Relaxed crystal structures

Ni2Mn3O8 (R-3m), relaxed in r2SCAN+U:
{"group": "R-3m", "cell": {"a": 5.767, "c": 14.533}, "sites": [["Ni", "3a", 0, 0, 0], ["Ni", "3b", 0, 0, 0.5], ["Mn", "9e", 0.5, 0, 0], ["O", "6c", 0, 0, 0.2667], ["O", "18h", 0.4874, 0.5126, 0.2631]]}

NiGe2Te2O12 (P-1), relaxed in r2SCAN+U:
{"group": "P-1", "cell": {"a": 5.012, "b": 5.02, "c": 9.151, "alpha": 78.03, "beta": 85.96, "gamma": 62.01}, "sites": [["Ni", "1a", 0, 0, 0], ["Ge", "2i", 0.3618, 0.3836, 0.7548], ["Te", "2i", 0.2996, 0.2779, 0.2399], ["O", "2i", 0.0292, 0.3516, 0.8812], ["O", "2i", 0.036, 0.721, 0.6565], ["O", "2i", 0.314, 0.9792, 0.1204], ["O", "2i", 0.3672, 0.5156, 0.3505], ["O", "2i", 0.386, 0.6484, 0.8915], ["O", "2i", 0.3916, 0.0937, 0.6563]]}
